Relaxed crystal structures

Ba8ZrNb19O36 (P4/mmm), relaxed in r2SCAN:
{"group": "P4/mmm", "cell": {"a": 4.183, "c": 49.164}, "sites": [["Ba", "2g", 0, 0, 0.0424], ["Ba", "2g", 0, 0, 0.2091], ["Ba", "2g", 0, 0, 0.2929], ["Ba", "2g", 0, 0, 0.4581], ["Zr", "1c", 0.5, 0.5, 0], ["Nb", "1d", 0.5, 0.5, 0.5], ["Nb", "2h", 0.5, 0.5, 0.0855], ["Nb", "2h", 0.5, 0.5, 0.1671], ["Nb", "2h", 0.5, 0.5, 0.251], ["Nb", "2h", 0.5, 0.5, 0.335], ["Nb", "2h", 0.5, 0.5, 0.4161], ["Nb", "4i", 0, 0.5, 0.1265], ["Nb", "4i", 0, 0.5, 0.3755], ["O", "2e", 0, 0.5, 0.5], ["O", "2f", 0, 0.5, 0], ["O", "2g", 0, 0, 0.1268], ["O", "2g", 0, 0, 0.3756], ["O", "2h", 0.5, 0.5, 0.0427], ["O", "2h", 0.5, 0.5, 0.2111], ["O", "2h", 0.5, 0.5, 0.2911], ["O", "2h", 0.5, 0.5, 0.46], ["O", "4i", 0, 0.5, 0.0836], ["O", "4i", 0, 0.5, 0.1697], ["O", "4i", 0, 0.5, 0.2511], ["O", "4i", 0, 0.5, 0.3325], ["O", "4i", 0, 0.5, 0.4186]]}

ZrNbNi6 (P-6m2), relaxed in r2SCAN:
{"group": "P-6m2", "cell": {"a": 5.17, "c": 4.285}, "sites": [["Zr", "1a", 0, 0, 0], ["Nb", "1d", "1/3", "2/3", 0.5], ["Ni", "3j", 0.5048, 0.4952, 0], ["Ni", "3k", 0.8237, 0.1763, 0.5]]}

ZrNb2Al4 (I4/mmm), relaxed in r2SCAN:
{"group": "I4/mmm", "cell": {"a": 6.738, "c": 5.415}, "sites": [["Zr", "2a", 0, 0, 0], ["Nb", "4d", 0, 0.5, 0.25], ["Al", "8h", 0.3047, 0.3047, 0]]}

ZrNb5C6 (C2/m), relaxed in r2SCAN:
{"group": "C2/m", "cell": {"a": 5.531, "b": 9.58, "c": 5.532, "beta": 109.46}, "sites": [["Zr", "2a", 0, 0, 0], ["Nb", "2d", 0, 0.5, 0.5], ["Nb", "4g", 0, 0.3333, 0], ["Nb", "4h", 0, 0.1663, 0.5], ["C", "4i", 0.2542, 0, 0.7489], ["C", "8j", 0.2464, 0.3312, 0.7453]]}
